Relaxed crystal structures

LaMn3Cr4O12 (Im-3), relaxed in HSE06:
{"group": "Im-3", "cell": {"a": 7.38}, "sites": [["La", "2a", 0, 0, 0], ["Mn", "6b", 0, 0.5, 0.5], ["Cr", "8c", 0.25, 0.25, 0.25], ["O", "24g", 0, 0.1762, 0.3104]]}

Ba4YMn3O12 (R-3m), relaxed in r2SCAN+U:
{"group": "R-3m", "cell": {"a": 5.811, "c": 28.506}, "sites": [["Y", "3a", 0, 0, 0], ["Mn", "3b", 0, 0, 0.5], ["Mn", "6c", 0, 0, 0.4114], ["Ba", "6c", 0, 0, 0.1305], ["Ba", "6c", 0, 0, 0.2834], ["O", "18h", 0.4795, 0.5205, 0.1246], ["O", "18h", 0.4881, 0.5119, 0.2887]]}

Ba4Mn3SnO12 (R-3m), relaxed in r2SCAN+U:
{"group": "R-3m", "cell": {"a": 5.724, "c": 28.098}, "sites": [["Sn", "3a", 0, 0, 0], ["Mn", "3b", 0, 0, 0.5], ["Mn", "6c", 0, 0, 0.4111], ["Ba", "6c", 0, 0, 0.1279], ["Ba", "6c", 0, 0, 0.2866], ["O", "18h", 0.4795, 0.5205, 0.1232], ["O", "18h", 0.4966, 0.5034, 0.2913]]}

Sr4Mn3SnO12 (Im-3m), relaxed in r2SCAN+U:
{"group": "Im-3m", "cell": {"a": 7.742}, "sites": [["Sn", "2a", 0, 0, 0], ["Mn", "6b", 0, 0.5, 0.5], ["Sr", "8c", 0.25, 0.25, 0.25], ["O", "12d", 0.25, 0, 0.5], ["O", "12e", 0.2593, 0, 0]]}

Ca4Mn3SnO12 (P21/c), relaxed in r2SCAN+U:
{"group": "P2_1/c", "cell": {"a": 15.174, "b": 5.315, "c": 5.394, "beta": 90.33}, "sites": [["Sn", "2c", 0, 0, 0.5], ["Mn", "2d", 0.5, 0, 0.5], ["Mn", "4e", 0.2568, 0.0034, 0.4975], ["Ca", "4e", 0.1392, 0.9901, 0.0422], ["Ca", "4e", 0.3794, 0.0063, 0.9552], ["O", "4e", 0.1355, 0.0801, 0.4758], ["O", "4e", 0.3786, 0.9275, 0.5134], ["O", "4e", 0.0249, 0.6826, 0.3149], ["O", "4e", 0.2375, 0.7119, 0.2815], ["O", "4e", 0.2769, 0.2885, 0.7087], ["O", "4e", 0.5184, 0.7111, 0.288]]}

Ca4Mn3PtO12 (P21/c), relaxed in r2SCAN+U:
{"group": "P2_1/c", "cell": {"a": 15.025, "b": 5.294, "c": 5.377, "beta": 89.65}, "sites": [["Pt", "2c", 0, 0, 0.5], ["Mn", "2d", 0.5, 0, 0.5], ["Mn", "4e", 0.2545, 0.0014, 0.506], ["Ca", "4e", 0.1349, 0.9881, 0.0562], ["Ca", "4e", 0.3779, 0.0076, 0.9598], ["O", "4e", 0.1304, 0.0893, 0.4803], ["O", "4e", 0.3769, 0.9281, 0.5172], ["O", "4e", 0.0301, 0.6874, 0.3093], ["O", "4e", 0.2353, 0.7104, 0.2916], ["O", "4e", 0.2736, 0.2893, 0.7154], ["O", "4e", 0.5181, 0.7106, 0.2878]]}

Ca4Mn3SnO12 (P21/m), relaxed in r2SCAN+U:
{"group": "P2_1/m", "cell": {"a": 7.581, "b": 7.565, "c": 7.59, "beta": 90.86}, "sites": [["Sn", "2a", 0, 0, 0], ["Mn", "2b", 0.5, 0, 0], ["Mn", "2c", 0, 0, 0.5], ["Mn", "2d", 0.5, 0, 0.5], ["Ca", "2e", 0.7573, 0.25, 0.2313], ["Ca", "2e", 0.2739, 0.25, 0.7173], ["Ca", "2e", 0.2873, 0.25, 0.2437], ["Ca", "2e", 0.7707, 0.25, 0.7201], ["O", "2e", 0.0361, 0.25, 0.0699], ["O", "2e", 0.5259, 0.25, 0.5337], ["O", "2e", 0.4413, 0.25, 0.9789], ["O", "2e", 0.9569, 0.25, 0.4613], ["O", "4f", 0.251, 0.0326, 0.4566], ["O", "4f", 0.7376, 0.0519, 0.9592], ["O", "4f", 0.042, 0.0515, 0.7393], ["O", "4f", 0.5421, 0.0318, 0.2525]]}

Ca4Mn3SnO12 (P21/c), relaxed in r2SCAN+U:
{"group": "P2_1/n", "cell": {"a": 7.59, "b": 7.563, "c": 7.594, "beta": 90.93}, "sites": [["Sn", "2a", 0, 0, 0], ["Mn", "2d", 0, 0, 0.5], ["Mn", "2c", 0.5, 0, 0.5], ["Mn", "2b", 0.5, 0, 0], ["Ca", "4e", 0.7668, 0.2556, 0.2226], ["Ca", "4e", 0.2796, 0.2491, 0.23], ["O", "4e", 0.0307, 0.2602, 0.0508], ["O", "4e", 0.4488, 0.2498, 0.9697], ["O", "4e", 0.2491, 0.042, 0.4572], ["O", "4e", 0.739, 0.0429, 0.9561], ["O", "4e", 0.0415, 0.0412, 0.7407], ["O", "4e", 0.5439, 0.0435, 0.2509]]}

LaMn3Cr4O12 (P1), relaxed in r2SCAN+U:
{"group": "P1", "cell": {"a": 6.387, "b": 6.394, "c": 6.463, "alpha": 108.63, "beta": 111.02, "gamma": 107.91}, "sites": [["La", "1a", 0, 0, 0], ["Mn", "1a", 0.4932, 0.503, 0.5021], ["Mn", "1a", 0.5012, 0.0058, 0.5042], ["Mn", "1a", 0.994, 0.5084, 0.5034], ["Cr", "1a", 0.0017, 0.5053, 0.0023], ["Cr", "1a", 0.4968, 0.9987, 0.0011], ["Cr", "1a", 0.5202, 0.4938, 0.014], ["Cr", "1a", 0.9983, 0.007, 0.5023], ["O", "1a", 0.134, 0.8272, 0.3093], ["O", "1a", 0.1526, 0.3022, 0.4657], ["O", "1a", 0.1908, 0.6798, 0.8707], ["O", "1a", 0.3, 0.1325, 0.8253], ["O", "1a", 0.3144, 0.4859, 0.1886], ["O", "1a", 0.4845, 0.1705, 0.3068], ["O", "1a", 0.52, 0.8411, 0.7034], ["O", "1a", 0.6865, 0.5164, 0.8127], ["O", "1a", 0.6982, 0.8662, 0.1752], ["O", "1a", 0.7853, 0.3501, 0.1324], ["O", "1a", 0.8332, 0.7103, 0.5327], ["O", "1a", 0.8689, 0.1846, 0.7003]]}

LaMn3Cr4O12 (C2/c), relaxed in r2SCAN+U:
{"group": "I2/a", "cell": {"a": 9.728, "b": 9.624, "c": 9.56, "beta": 85.93}, "sites": [["La", "4e", 0.25, 0.2792, 0], ["Mn", "4e", 0.25, 0.7779, 0], ["Mn", "8f", 0.2825, -0.0121, 0.2463], ["Cr", "8f", -0.0058, 0.2541, 0.2893], ["Cr", "4a", 0, 0, 0], ["Cr", "4b", 0, 0.5, 0], ["O", "8f", 0.114, 0.1291, 0.8984], ["O", "8f", 0.9111, 0.1377, 0.1443], ["O", "8f", 0.1429, 0.9056, 0.128], ["O", "8f", 0.1283, 0.8599, 0.5776], ["O", "8f", 0.921, 0.8847, 0.3546], ["O", "8f", 0.1264, 0.0894, 0.3373]]}
